Relaxed surfaces of Li5Fe7O12 (C2)

Miller indices refer to the conventional cell with roughly a = 5.2 Å, b = 9.0 Å, c = 9.9 Å, beta = 100.5°. A slab's termination, or an adsorbate's site, needn't be the most stable one. Unless it was free, the lattice is the bulk crystal's, which may come from another functional.

A (101) slab with O2H added as an adsorbate (28 Fe, 1 H, 20 Li and 50 O atoms, net moment 53 μB), relaxed in r2SCAN+U with the first 24 atoms held:
99
Lattice="8.8806 0 0 0 11.8806 0 0 0 20.4858" pbc="T T F"
O 6.041 5.974 5.728
O 6.159 0.023 5.765
O 8.782 2.905 5.836
Li 4.307 4.375 5.844
O 0.023 5.895 5.807
Fe 4.48 7.35 5.781
Fe 7.414 7.435 5.825
O 2.889 8.653 5.84
O 8.853 8.899 5.79
Li 1.637 10.322 5.846
O 8.841 0.101 5.857
Li 4.327 1.479 5.879
O 2.804 2.876 5.939
O 6.067 3.042 5.939
Li 1.476 4.397 5.909
O 6.013 9.059 5.922
Li 4.572 10.599 5.855
O 2.866 0.049 5.952
Fe 1.465 1.454 5.963
Fe 7.372 1.508 6.029
Fe 7.443 4.546 6.012
O 2.894 5.916 5.965
Fe 1.464 7.302 5.954
Fe 7.474 10.485 6.002
O 1.534 1.47 7.935
O 4.405 1.564 7.931
Fe 2.913 2.944 7.935
Fe 5.821 3.007 7.949
O 4.365 4.387 7.943
O 1.503 7.301 7.915
Fe 2.995 8.888 7.946
Fe 5.84 8.902 7.902
O 4.486 10.421 7.887
Fe 3.012 11.839 7.911
Li 0.081 0.046 8.01
Li 5.896 0.043 7.951
O 7.329 1.561 8.001
Li 0.007 2.989 7.973
O 7.315 4.475 7.959
Li 0.01 5.916 7.996
Fe 3.023 5.904 7.967
Li 5.936 5.984 7.986
O 4.486 7.365 7.957
Fe 0.087 8.919 7.956
O 1.5 10.414 8.013
O 7.382 10.419 7.981
O 1.565 4.44 8.068
O 7.364 7.556 8.057
O 3.05 11.873 9.894
Li 4.404 1.475 9.98
Fe 7.462 1.557 10.038
O 2.899 2.987 10.026
O 6.006 2.976 9.954
Fe 1.379 4.434 10.047
Li 4.427 4.443 10.027
O 2.876 5.877 10.01
Li 1.463 7.409 10.05
Li 4.446 7.393 10.012
O 5.98 9.01 9.972
O 6.013 0.059 10.098
O 8.796 0.052 10.131
Li 1.563 1.38 10.063
O 8.792 3.062 10.065
Fe 7.342 4.484 10.08
O 8.811 5.89 10.053
O 5.96 5.966 10.079
Fe 7.431 7.429 10.108
O 3.003 8.849 10.072
O 8.768 8.907 10.12
Fe 1.478 10.435 10.093
Fe 4.443 10.449 10.091
Fe 7.464 10.416 10.074
Fe 3.003 2.882 11.952
Fe 2.914 5.942 11.978
Fe 2.964 8.851 12.009
Fe 5.844 0.088 12.054
O 7.389 1.41 12.083
O 1.57 1.496 12.118
Li 5.911 3.032 12.125
O 1.623 4.395 12.053
O 7.229 4.543 12.068
Fe 5.871 5.957 12.057
Li 8.754 5.955 12.148
O 7.262 7.37 12.064
O 1.49 10.301 12.106
O 7.319 10.597 12.105
O 4.457 1.516 12.216
Li 8.853 3.021 12.153
O 4.329 4.528 12.168
O 4.377 7.335 12.17
O 1.672 7.412 12.223
Li 0.084 8.755 12.184
Li 5.994 8.926 12.196
Fe 0.009 0.045 12.337
O 4.381 10.432 12.27
Fe 2.895 11.866 12.469
O 0.356 11.866 14.231
O 1.796 11.799 14.466
H 1.914 0.71 15.007

A (101) slab with O2H added as an adsorbate (28 Fe, 1 H, 20 Li and 50 O atoms, net moment 53 μB), relaxed in r2SCAN+U with the first 24 atoms held:
99
Lattice="8.8806 0 0 0 11.8806 0 0 0 20.4858" pbc="T T F"
O 6.041 5.974 5.728
O 6.159 0.023 5.765
O 8.782 2.905 5.836
Li 4.307 4.375 5.844
O 0.023 5.895 5.807
Fe 4.48 7.35 5.781
Fe 7.414 7.435 5.825
O 2.889 8.653 5.84
O 8.853 8.899 5.79
Li 1.637 10.322 5.846
O 8.841 0.101 5.857
Li 4.327 1.479 5.879
O 2.804 2.876 5.939
O 6.067 3.042 5.939
Li 1.476 4.397 5.909
O 6.013 9.059 5.922
Li 4.572 10.599 5.855
O 2.866 0.049 5.952
Fe 1.465 1.454 5.963
Fe 7.372 1.508 6.029
Fe 7.443 4.546 6.012
O 2.894 5.916 5.965
Fe 1.464 7.302 5.954
Fe 7.474 10.485 6.002
O 1.553 1.46 7.941
Fe 2.912 2.948 7.949
Fe 5.821 2.998 7.948
O 4.36 4.383 7.943
O 1.509 7.303 7.915
Fe 5.864 8.894 7.896
O 4.473 10.445 7.905
Fe 3.012 11.844 7.91
Li 5.915 0.037 7.968
Li 0.07 0.05 8.012
O 4.386 1.546 7.959
O 7.31 1.567 7.99
Li 8.87 2.996 7.977
O 7.315 4.473 7.957
Li 0.007 5.926 7.995
Fe 3.023 5.905 7.967
Li 5.934 5.979 7.984
O 4.488 7.365 7.953
O 7.38 7.542 8.043
Fe 0.097 8.92 7.951
Fe 3 8.889 7.954
O 1.531 10.429 8.034
O 7.376 10.398 7.962
O 1.567 4.441 8.07
O 5.99 2.985 9.939
O 5.998 8.958 9.943
O 3.045 0.011 10.039
O 8.809 0.051 9.995
Li 1.444 1.458 10.042
Li 4.499 1.498 10.011
Li 4.427 4.442 10.025
O 2.877 5.891 10.015
O 8.806 5.888 10.048
Li 4.462 7.385 10.001
O 6.02 0.035 10.144
Fe 7.465 1.514 10.057
O 2.876 2.996 10.056
O 8.806 3.058 10.062
Fe 1.371 4.446 10.052
Fe 7.34 4.473 10.063
O 5.96 5.961 10.078
Li 1.461 7.432 10.06
Fe 7.434 7.432 10.098
O 3.011 8.87 10.084
O 8.795 8.898 10.115
Fe 1.425 10.422 10.106
Fe 4.517 10.398 10.069
Fe 7.483 10.449 10.092
Fe 2.998 0.055 12.024
O 7.353 1.506 12.013
Fe 2.995 2.948 11.993
Fe 2.908 5.968 11.98
Fe 3.006 8.857 12.024
O 7.365 10.475 12.043
Li 5.936 2.993 12.063
O 1.603 4.434 12.065
O 7.227 4.538 12.06
Li 8.754 5.949 12.142
Fe 5.88 5.957 12.055
O 7.276 7.359 12.061
Fe 5.988 0.055 12.234
O 4.416 1.468 12.2
Li 8.697 3.072 12.17
O 4.317 4.532 12.18
O 4.39 7.343 12.178
O 1.682 7.454 12.228
Li 8.852 8.765 12.185
Li 6.058 8.937 12.206
O 1.683 10.418 12.163
O 1.679 1.469 12.256
O 4.415 10.503 12.255
Fe 8.873 0.069 12.573
O 6.631 11.866 14.267
O 8.115 0.035 14.408
H 6.383 0.719 14.843

A (101) slab with O2H added as an adsorbate (28 Fe, 1 H, 20 Li and 50 O atoms, net moment 53 μB), relaxed in r2SCAN+U with the first 24 atoms held:
99
Lattice="8.8806 0 0 0 11.8806 0 0 0 20.4858" pbc="T T F"
O 6.041 5.974 5.728
O 6.159 0.023 5.765
O 8.782 2.905 5.836
Li 4.307 4.375 5.844
O 0.023 5.895 5.807
Fe 4.48 7.35 5.781
Fe 7.414 7.435 5.825
O 2.889 8.653 5.84
O 8.853 8.899 5.79
Li 1.637 10.322 5.846
O 8.841 0.101 5.857
Li 4.327 1.479 5.879
O 2.804 2.876 5.939
O 6.067 3.042 5.939
Li 1.476 4.397 5.909
O 6.013 9.059 5.922
Li 4.572 10.599 5.855
O 2.866 0.049 5.952
Fe 1.465 1.454 5.963
Fe 7.372 1.508 6.029
Fe 7.443 4.546 6.012
O 2.894 5.916 5.965
Fe 1.464 7.302 5.954
Fe 7.474 10.485 6.002
Li 5.893 0.042 7.949
O 1.539 1.466 7.939
O 4.399 1.558 7.944
Fe 2.914 2.94 7.942
Fe 5.817 3.009 7.946
O 4.36 4.384 7.946
O 1.506 7.3 7.915
Fe 5.843 8.894 7.896
O 4.481 10.427 7.89
Fe 3.01 11.838 7.92
Li 0.087 0.04 8.009
O 7.322 1.561 7.992
Li 0.006 3 7.972
O 7.318 4.477 7.956
Li 0.009 5.921 7.998
Fe 3.02 5.904 7.968
Li 5.937 5.985 7.988
O 4.482 7.365 7.958
O 7.369 7.551 8.049
Fe 0.093 8.919 7.953
Fe 2.993 8.889 7.952
O 1.51 10.418 8.022
O 7.381 10.418 7.971
O 1.571 4.437 8.074
O 6.002 2.991 9.941
O 3.04 11.867 9.942
Li 1.519 1.408 10.044
Li 4.445 1.468 10.01
Fe 7.454 1.55 10.016
Li 4.428 4.443 10.029
O 2.877 5.879 10.016
Li 4.449 7.394 10.014
O 5.983 8.989 9.952
O 6.017 0.054 10.135
O 8.81 0.058 10.107
O 2.885 2.973 10.056
O 8.804 3.065 10.052
Fe 1.382 4.433 10.056
Fe 7.349 4.486 10.072
O 8.815 5.892 10.056
O 5.963 5.966 10.077
Li 1.458 7.418 10.062
Fe 7.435 7.435 10.104
O 2.99 8.862 10.092
O 8.778 8.902 10.108
Fe 1.46 10.422 10.116
Fe 4.475 10.431 10.081
Fe 7.462 10.433 10.053
O 7.42 1.457 11.994
Fe 3.014 2.89 11.986
Fe 2.912 5.949 11.983
Fe 2.98 8.857 12.029
O 7.358 10.54 12.025
Li 5.911 3.034 12.063
O 1.628 4.393 12.065
O 7.231 4.544 12.064
Fe 5.875 5.959 12.054
Li 8.75 5.973 12.149
O 7.262 7.371 12.061
Fe 2.969 0.007 12.194
Fe 5.933 0.092 12.173
O 1.565 1.449 12.23
O 4.492 1.54 12.216
Li 8.811 3.025 12.151
O 4.328 4.531 12.172
O 4.38 7.336 12.171
O 1.681 7.431 12.237
Li 0.028 8.811 12.184
Li 6.003 8.931 12.183
O 1.453 10.363 12.172
O 4.392 10.418 12.26
Fe 0.004 0.047 12.351
O 8.299 0.067 14.212
O 6.837 0.047 14.251
H 6.672 0.865 14.738

A (101) slab with O2H added as an adsorbate (28 Fe, 1 H, 20 Li and 50 O atoms, net moment 53 μB), relaxed in r2SCAN+U with the first 24 atoms held:
99
Lattice="8.8806 0 0 0 11.8806 0 0 0 20.4858" pbc="T T F"
O 6.041 5.974 5.728
O 6.159 0.023 5.765
O 8.782 2.905 5.836
Li 4.307 4.375 5.844
O 0.023 5.895 5.807
Fe 4.48 7.35 5.781
Fe 7.414 7.435 5.825
O 2.889 8.653 5.84
O 8.853 8.899 5.79
Li 1.637 10.322 5.846
O 8.841 0.101 5.857
Li 4.327 1.479 5.879
O 2.804 2.876 5.939
O 6.067 3.042 5.939
Li 1.476 4.397 5.909
O 6.013 9.059 5.922
Li 4.572 10.599 5.855
O 2.866 0.049 5.952
Fe 1.465 1.454 5.963
Fe 7.372 1.508 6.029
Fe 7.443 4.546 6.012
O 2.894 5.916 5.965
Fe 1.464 7.302 5.954
Fe 7.474 10.485 6.002
O 1.541 1.47 7.933
Fe 2.917 2.95 7.944
O 4.376 4.387 7.94
O 1.505 7.305 7.911
Fe 0.078 8.921 7.948
Fe 2.987 8.895 7.935
Fe 5.846 8.912 7.9
O 4.471 10.434 7.901
Fe 3.014 11.857 7.904
Li 5.906 0.046 7.963
Li 0.062 0.053 8.018
O 4.395 1.55 7.956
O 7.334 1.557 8.002
Li 0.008 2.985 7.978
Fe 5.833 3.002 7.956
O 7.327 4.472 7.958
Li 0.022 5.909 7.995
Fe 3.031 5.907 7.966
Li 5.944 5.983 7.994
O 4.487 7.377 7.961
O 7.363 10.409 7.972
O 1.575 4.446 8.071
O 7.375 7.56 8.065
O 1.489 10.417 8.057
O 6.028 2.977 9.945
O 2.937 11.809 9.924
Li 4.427 1.51 10.021
O 2.917 3 10.03
Li 4.446 4.449 10.027
O 2.899 5.903 10.001
O 8.827 5.902 10.042
Li 4.477 7.385 10.005
O 5.974 8.992 9.959
O 6.002 0.058 10.086
Li 1.537 1.453 10.134
Fe 7.488 1.54 10.069
O 8.823 3.046 10.066
Fe 1.402 4.443 10.055
Fe 7.367 4.476 10.086
O 5.989 5.972 10.071
Li 1.481 7.404 10.052
Fe 7.456 7.431 10.105
O 2.906 8.931 10.059
O 8.821 8.978 10.114
Fe 4.452 10.443 10.098
Fe 7.414 10.428 10.122
Fe 1.457 10.47 10.125
O 8.839 11.858 10.071
O 7.347 1.438 12.041
Fe 3.044 2.918 11.98
O 1.634 4.453 12.04
Fe 2.935 5.966 11.975
O 7.297 7.381 12.045
Fe 2.996 8.866 12.038
Fe 5.847 0.099 12.072
Li 5.977 3.001 12.127
O 7.248 4.556 12.061
Fe 5.895 5.964 12.05
O 4.408 7.365 12.133
O 1.546 10.254 12.059
O 7.221 10.549 12.091
O 4.478 1.524 12.188
O 1.641 1.616 12.191
Li 0.067 2.946 12.172
O 4.355 4.564 12.175
Li 8.796 5.933 12.15
O 1.697 7.424 12.232
Li 0.104 8.753 12.207
Li 6.002 8.933 12.21
O 4.354 10.439 12.247
Fe 2.852 0.029 12.491
Fe 8.85 0.027 12.569
O 0.542 11.724 14.423
O 2.017 11.683 14.483
H 2.176 0.513 15.114

A (101) slab with OH added as an adsorbate (28 Fe, 1 H, 20 Li and 49 O atoms, net moment 51 μB), relaxed in r2SCAN+U with the first 24 atoms held:
98
Lattice="8.8806 0 0 0 11.8806 0 0 0 20.4858" pbc="T T F"
O 6.041 5.974 5.728
O 6.159 0.023 5.765
O 8.782 2.905 5.836
Li 4.307 4.375 5.844
O 0.023 5.895 5.807
Fe 4.48 7.35 5.781
Fe 7.414 7.435 5.825
O 2.889 8.653 5.84
O 8.853 8.899 5.79
Li 1.637 10.322 5.846
O 8.841 0.101 5.857
Li 4.327 1.479 5.879
O 2.804 2.876 5.939
O 6.067 3.042 5.939
Li 1.476 4.397 5.909
O 6.013 9.059 5.922
Li 4.572 10.599 5.855
O 2.866 0.049 5.952
Fe 1.465 1.454 5.963
Fe 7.372 1.508 6.029
Fe 7.443 4.546 6.012
O 2.894 5.916 5.965
Fe 1.464 7.302 5.954
Fe 7.474 10.485 6.002
O 1.534 1.471 7.931
O 4.399 1.562 7.935
Fe 2.909 2.941 7.937
Fe 5.814 3.001 7.946
O 4.358 4.384 7.947
O 1.506 7.298 7.916
Fe 5.846 8.905 7.901
O 4.491 10.419 7.883
Fe 3.012 11.831 7.909
Li 5.901 0.046 7.955
Li 0.077 0.051 8.015
O 7.32 1.574 7.995
Li 0.002 2.988 7.971
O 7.317 4.483 7.959
Li 0.016 5.916 7.998
Fe 3.021 5.9 7.969
Li 5.934 5.988 7.979
O 4.49 7.363 7.958
Fe 0.095 8.921 7.957
Fe 2.999 8.885 7.953
O 1.505 10.406 8.016
O 7.382 10.412 7.976
O 1.563 4.437 8.076
O 7.372 7.56 8.061
O 5.997 2.996 9.943
O 3.043 11.865 9.888
O 8.802 0.076 10.045
Li 1.587 1.35 10.024
Li 4.395 1.462 9.994
Fe 7.461 1.562 10.047
O 2.862 2.96 10.045
Li 4.426 4.437 10.028
O 2.877 5.864 10.019
Li 4.452 7.392 10.009
O 5.994 9.013 9.976
O 6.027 0.052 10.095
O 8.784 3.067 10.088
Fe 1.374 4.421 10.059
Fe 7.336 4.498 10.057
O 8.811 5.893 10.055
O 5.961 5.979 10.083
Li 1.477 7.407 10.052
Fe 7.437 7.44 10.104
O 3.02 8.842 10.076
O 8.788 8.919 10.135
Fe 1.487 10.438 10.108
Fe 4.454 10.449 10.079
Fe 7.48 10.432 10.073
Fe 3.017 2.876 11.972
Fe 2.909 5.927 11.985
Fe 2.991 8.838 12.018
Fe 5.899 0.109 12.063
O 4.415 1.48 12.108
O 7.323 1.492 12.072
Li 5.903 3.032 12.083
O 1.616 4.37 12.068
O 7.228 4.557 12.067
Fe 5.876 5.968 12.06
Li 8.763 5.984 12.139
O 7.275 7.381 12.066
O 1.664 10.334 12.131
O 7.362 10.608 12.11
Fe 0.088 0.062 12.231
Li 8.646 3.142 12.182
O 4.327 4.509 12.166
O 4.381 7.321 12.185
O 1.671 7.406 12.213
Li 0.088 8.735 12.168
Li 6.06 8.956 12.205
O 4.417 10.489 12.245
O 1.699 1.349 12.295
Fe 3.029 11.853 12.562
O 3.114 11.814 14.425
H 2.602 0.635 14.833

A (101) slab with OH added as an adsorbate (28 Fe, 1 H, 20 Li and 49 O atoms, net moment 53 μB), relaxed in r2SCAN+U with the first 24 atoms held:
98
Lattice="8.8806 0 0 0 11.8806 0 0 0 20.4858" pbc="T T F"
O 6.041 5.974 5.728
O 6.159 0.023 5.765
O 8.782 2.905 5.836
Li 4.307 4.375 5.844
O 0.023 5.895 5.807
Fe 4.48 7.35 5.781
Fe 7.414 7.435 5.825
O 2.889 8.653 5.84
O 8.853 8.899 5.79
Li 1.637 10.322 5.846
O 8.841 0.101 5.857
Li 4.327 1.479 5.879
O 2.804 2.876 5.939
O 6.067 3.042 5.939
Li 1.476 4.397 5.909
O 6.013 9.059 5.922
Li 4.572 10.599 5.855
O 2.866 0.049 5.952
Fe 1.465 1.454 5.963
Fe 7.372 1.508 6.029
Fe 7.443 4.546 6.012
O 2.894 5.916 5.965
Fe 1.464 7.302 5.954
Fe 7.474 10.485 6.002
O 1.533 1.472 7.931
O 4.398 1.563 7.935
Fe 2.909 2.939 7.937
Fe 5.812 3.003 7.946
O 4.356 4.385 7.948
O 1.507 7.297 7.918
Fe 5.844 8.903 7.902
O 4.49 10.417 7.884
Fe 3.01 11.83 7.909
Li 0.084 0.048 8.015
Li 5.9 0.045 7.955
O 7.318 1.575 7.995
Li 0.003 2.986 7.972
O 7.314 4.483 7.96
Li 0.009 5.922 7.998
Fe 3.022 5.901 7.968
Li 5.935 5.987 7.981
O 4.491 7.362 7.962
Fe 0.1 8.923 7.961
Fe 2.999 8.885 7.954
O 1.506 10.406 8.026
O 7.384 10.413 7.975
O 1.563 4.437 8.075
O 7.377 7.56 8.064
O 5.991 2.994 9.945
O 3.046 11.869 9.883
O 8.801 0.076 10.04
Li 1.586 1.354 10.042
Li 4.382 1.452 10.002
Fe 7.456 1.563 10.039
O 2.865 2.962 10.048
Li 4.42 4.423 10.035
O 2.876 5.865 10.02
Li 4.454 7.382 10.007
O 6.005 9.013 9.974
O 6.028 0.05 10.088
O 8.782 3.069 10.081
Fe 1.369 4.427 10.052
Fe 7.332 4.495 10.061
O 8.81 5.893 10.056
O 5.963 5.979 10.086
Li 1.477 7.409 10.054
Fe 7.438 7.445 10.106
O 3.023 8.844 10.083
O 8.8 8.923 10.144
Fe 1.498 10.447 10.132
Fe 7.488 10.429 10.063
Fe 4.454 10.457 10.085
Fe 2.984 2.876 11.972
Fe 2.909 5.921 11.985
Fe 3.014 8.82 12.019
Fe 5.904 0.092 12.053
O 7.307 1.495 12.065
Li 5.902 3.021 12.098
O 1.606 4.38 12.064
O 7.227 4.554 12.069
Fe 5.88 5.966 12.062
Li 8.756 5.972 12.137
O 7.276 7.381 12.068
O 7.38 10.609 12.107
Fe 0.069 0.088 12.22
O 4.393 1.437 12.164
Li 8.68 3.11 12.171
O 4.318 4.496 12.168
O 4.383 7.31 12.187
O 1.679 7.411 12.22
Li 0.087 8.73 12.18
Li 6.064 8.982 12.201
O 1.702 10.358 12.186
O 4.465 10.459 12.24
O 1.651 1.393 12.27
Fe 3.016 11.846 12.692
O 3.13 11.833 14.539
H 2.577 0.576 15.018

A (101) slab with OH added as an adsorbate (28 Fe, 1 H, 20 Li and 49 O atoms, net moment 53 μB), relaxed in r2SCAN+U with the first 24 atoms held:
98
Lattice="8.8806 0 0 0 11.8806 0 0 0 20.4858" pbc="T T F"
O 6.041 5.974 5.728
O 6.159 0.023 5.765
O 8.782 2.905 5.836
Li 4.307 4.375 5.844
O 0.023 5.895 5.807
Fe 4.48 7.35 5.781
Fe 7.414 7.435 5.825
O 2.889 8.653 5.84
O 8.853 8.899 5.79
Li 1.637 10.322 5.846
O 8.841 0.101 5.857
Li 4.327 1.479 5.879
O 2.804 2.876 5.939
O 6.067 3.042 5.939
Li 1.476 4.397 5.909
O 6.013 9.059 5.922
Li 4.572 10.599 5.855
O 2.866 0.049 5.952
Fe 1.465 1.454 5.963
Fe 7.372 1.508 6.029
Fe 7.443 4.546 6.012
O 2.894 5.916 5.965
Fe 1.464 7.302 5.954
Fe 7.474 10.485 6.002
O 1.534 1.472 7.932
O 4.398 1.562 7.934
Fe 2.909 2.94 7.935
Fe 5.812 3.002 7.946
O 4.357 4.386 7.946
O 1.508 7.298 7.917
Fe 5.846 8.904 7.902
O 4.491 10.417 7.883
Fe 3.012 11.829 7.91
Li 5.9 0.045 7.955
Li 0.084 0.05 8.017
O 7.317 1.576 7.995
Li 0.002 2.987 7.971
O 7.314 4.483 7.96
Li 0.01 5.923 7.998
Fe 3.021 5.9 7.968
Li 5.934 5.987 7.981
O 4.49 7.363 7.959
Fe 0.099 8.922 7.96
Fe 2.999 8.885 7.952
O 1.507 10.405 8.027
O 7.384 10.412 7.975
O 1.562 4.437 8.073
O 7.378 7.559 8.062
O 5.99 2.994 9.945
O 3.045 11.867 9.884
O 8.799 0.075 10.041
Li 1.583 1.355 10.04
Li 4.383 1.454 9.999
Fe 7.454 1.563 10.041
O 2.868 2.965 10.046
Li 4.421 4.425 10.031
O 2.875 5.864 10.019
Li 4.455 7.383 10.004
O 6.004 9.009 9.972
O 6.025 0.05 10.09
O 8.78 3.069 10.08
Fe 1.369 4.426 10.051
Fe 7.332 4.495 10.061
O 8.81 5.894 10.055
O 5.961 5.98 10.085
Li 1.479 7.411 10.058
Fe 7.439 7.443 10.106
O 3.023 8.842 10.082
O 8.799 8.922 10.142
Fe 1.498 10.445 10.13
Fe 7.485 10.428 10.065
Fe 4.453 10.453 10.085
Fe 2.985 2.875 11.971
Fe 2.908 5.921 11.984
Fe 3.019 8.823 12.019
Fe 5.903 0.087 12.055
O 7.304 1.491 12.065
Li 5.907 3.023 12.097
O 1.604 4.383 12.064
O 7.228 4.554 12.069
Fe 5.881 5.965 12.061
Li 8.762 5.971 12.137
O 7.278 7.379 12.067
O 7.382 10.606 12.104
Fe 0.07 0.085 12.22
O 4.388 1.434 12.173
Li 8.691 3.11 12.168
O 4.315 4.49 12.166
O 4.384 7.306 12.189
O 1.681 7.412 12.221
Li 0.087 8.731 12.175
Li 6.062 8.981 12.197
O 1.7 10.356 12.173
O 4.466 10.448 12.243
O 1.651 1.392 12.266
Fe 3.013 11.841 12.682
O 3.057 11.768 14.531
H 2.651 0.606 15.02

A (101) slab (28 Fe, 20 Li and 48 O atoms, net moment 52 μB), relaxed in r2SCAN+U with the first 24 atoms held:
96
Lattice="8.8806 0 0 0 11.8806 0 0 0 20.4858" pbc="T T F"
O 6.041 5.974 5.728
O 6.159 0.023 5.765
O 8.782 2.905 5.836
Li 4.307 4.375 5.844
O 0.023 5.895 5.807
Fe 4.48 7.35 5.781
Fe 7.414 7.435 5.825
O 2.889 8.653 5.84
O 8.853 8.899 5.79
Li 1.637 10.322 5.846
O 8.841 0.101 5.857
Li 4.327 1.479 5.879
O 2.804 2.876 5.939
O 6.067 3.042 5.939
Li 1.476 4.397 5.909
O 6.013 9.059 5.922
Li 4.572 10.599 5.855
O 2.866 0.049 5.952
Fe 1.465 1.454 5.963
Fe 7.372 1.508 6.029
Fe 7.443 4.546 6.012
O 2.894 5.916 5.965
Fe 1.464 7.302 5.954
Fe 7.474 10.485 6.002
O 1.54 1.466 7.936
O 4.394 1.558 7.942
Fe 2.913 2.943 7.936
Fe 5.819 3.006 7.944
O 4.36 4.385 7.943
O 1.506 7.298 7.916
Fe 5.849 8.898 7.898
O 4.48 10.424 7.89
Fe 3.005 11.833 7.918
Li 0.076 0.045 8.015
Li 5.898 0.047 7.954
O 7.318 1.573 7.992
Li 8.879 2.997 7.971
O 7.318 4.481 7.958
Li 0.011 5.919 7.998
Fe 3.023 5.901 7.967
Li 5.938 5.986 7.985
O 4.49 7.364 7.957
Fe 0.096 8.923 7.958
Fe 2.995 8.885 7.953
O 1.511 10.414 8.034
O 7.38 10.411 7.973
O 1.566 4.436 8.072
O 7.373 7.555 8.057
O 6 2.996 9.937
O 3.038 11.865 9.944
O 8.793 0.069 10.038
Li 1.527 1.409 10.014
Li 4.414 1.491 9.991
Fe 7.455 1.563 10.042
O 2.877 2.97 10.048
Li 4.431 4.434 10.032
O 2.883 5.868 10.014
Li 1.474 7.399 10.049
Li 4.449 7.38 10.007
O 5.999 9.002 9.968
O 6.016 0.053 10.086
O 8.797 3.061 10.068
Fe 1.382 4.428 10.055
Fe 7.344 4.491 10.071
O 8.815 5.892 10.051
O 5.964 5.974 10.082
Fe 7.437 7.435 10.108
O 3.01 8.838 10.078
O 8.779 8.913 10.127
Fe 1.466 10.418 10.136
Fe 4.469 10.422 10.072
Fe 7.474 10.43 10.071
Fe 3.005 2.883 11.984
Fe 2.918 5.926 11.983
Fe 2.987 8.823 12.021
Fe 5.889 0.119 12.052
O 7.322 1.494 12.056
Li 5.918 3.024 12.099
O 1.62 4.386 12.062
O 7.238 4.555 12.066
Fe 5.881 5.964 12.061
Li 8.774 5.977 12.137
O 7.272 7.38 12.066
O 7.354 10.618 12.103
Fe 0.057 0.077 12.223
O 4.469 1.537 12.174
Li 8.761 3.067 12.162
O 4.331 4.522 12.177
O 4.383 7.323 12.188
O 1.672 7.385 12.225
Li 0.109 8.75 12.169
Li 6.031 8.971 12.182
O 1.578 10.244 12.178
O 4.45 10.444 12.247
Fe 2.969 11.865 12.201
O 1.597 1.453 12.26

A (101) slab with O added as an adsorbate (28 Fe, 20 Li and 49 O atoms, net moment 50 μB), relaxed in r2SCAN+U with the first 24 atoms held:
97
Lattice="8.8806 0 0 0 11.8806 0 0 0 20.4858" pbc="T T F"
O 6.041 5.974 5.728
O 6.159 0.023 5.765
O 8.782 2.905 5.836
Li 4.307 4.375 5.844
O 0.023 5.895 5.807
Fe 4.48 7.35 5.781
Fe 7.414 7.435 5.825
O 2.889 8.653 5.84
O 8.853 8.899 5.79
Li 1.637 10.322 5.846
O 8.841 0.101 5.857
Li 4.327 1.479 5.879
O 2.804 2.876 5.939
O 6.067 3.042 5.939
Li 1.476 4.397 5.909
O 6.013 9.059 5.922
Li 4.572 10.599 5.855
O 2.866 0.049 5.952
Fe 1.465 1.454 5.963
Fe 7.372 1.508 6.029
Fe 7.443 4.546 6.012
O 2.894 5.916 5.965
Fe 1.464 7.302 5.954
Fe 7.474 10.485 6.002
O 1.551 1.455 7.941
Fe 2.914 2.945 7.94
Fe 5.821 3.004 7.945
O 4.364 4.384 7.936
O 1.504 7.298 7.914
Fe 5.848 8.895 7.897
O 4.47 10.436 7.895
Fe 3.005 11.84 7.918
Li 5.901 0.048 7.96
Li 0.073 0.053 8.018
O 4.389 1.546 7.951
O 7.322 1.574 7.99
Li 8.878 3.001 7.97
O 7.319 4.482 7.955
Li 0.013 5.916 7.993
Fe 3.023 5.9 7.966
Li 5.935 5.985 7.98
O 4.489 7.363 7.955
O 7.37 7.555 8.05
Fe 0.095 8.922 7.954
Fe 2.996 8.882 7.955
O 1.52 10.425 8.037
O 7.377 10.41 7.969
O 1.564 4.435 8.066
O 6.007 3 9.931
O 8.785 0.061 10.03
Li 4.428 1.488 9.999
Fe 7.466 1.564 10.042
O 2.893 2.982 10.026
Li 4.437 4.444 10.024
O 2.879 5.865 10.009
O 8.816 5.894 10.048
Li 1.465 7.388 10.044
Li 4.446 7.387 10.009
O 5.991 9 9.961
O 6.019 0.06 10.082
Li 1.55 1.39 10.053
O 8.797 3.069 10.066
Fe 1.382 4.426 10.052
Fe 7.344 4.497 10.065
O 5.962 5.977 10.077
Fe 7.432 7.436 10.101
O 3.003 8.829 10.067
O 8.771 8.91 10.115
Fe 1.455 10.41 10.12
Fe 4.466 10.42 10.063
Fe 7.466 10.431 10.069
O 3.036 11.863 10.056
Fe 5.896 0.136 12.048
Fe 3.032 2.883 11.958
Fe 2.917 5.923 11.98
Fe 2.958 8.818 12.009
O 1.647 1.39 12.118
O 7.345 1.496 12.054
O 4.494 1.563 12.132
Li 5.92 3.035 12.102
O 1.634 4.355 12.057
O 7.24 4.563 12.061
Fe 5.877 5.972 12.057
Li 8.765 6.002 12.144
O 7.268 7.386 12.06
O 1.56 10.227 12.139
O 7.338 10.613 12.097
Fe 0.065 0.045 12.223
Li 8.707 3.107 12.164
O 4.342 4.534 12.161
O 4.376 7.337 12.177
O 1.656 7.369 12.21
Li 0.097 8.744 12.168
Li 6.029 8.959 12.187
O 4.422 10.497 12.192
Fe 2.98 11.863 12.264
O 2.889 11.821 14.045
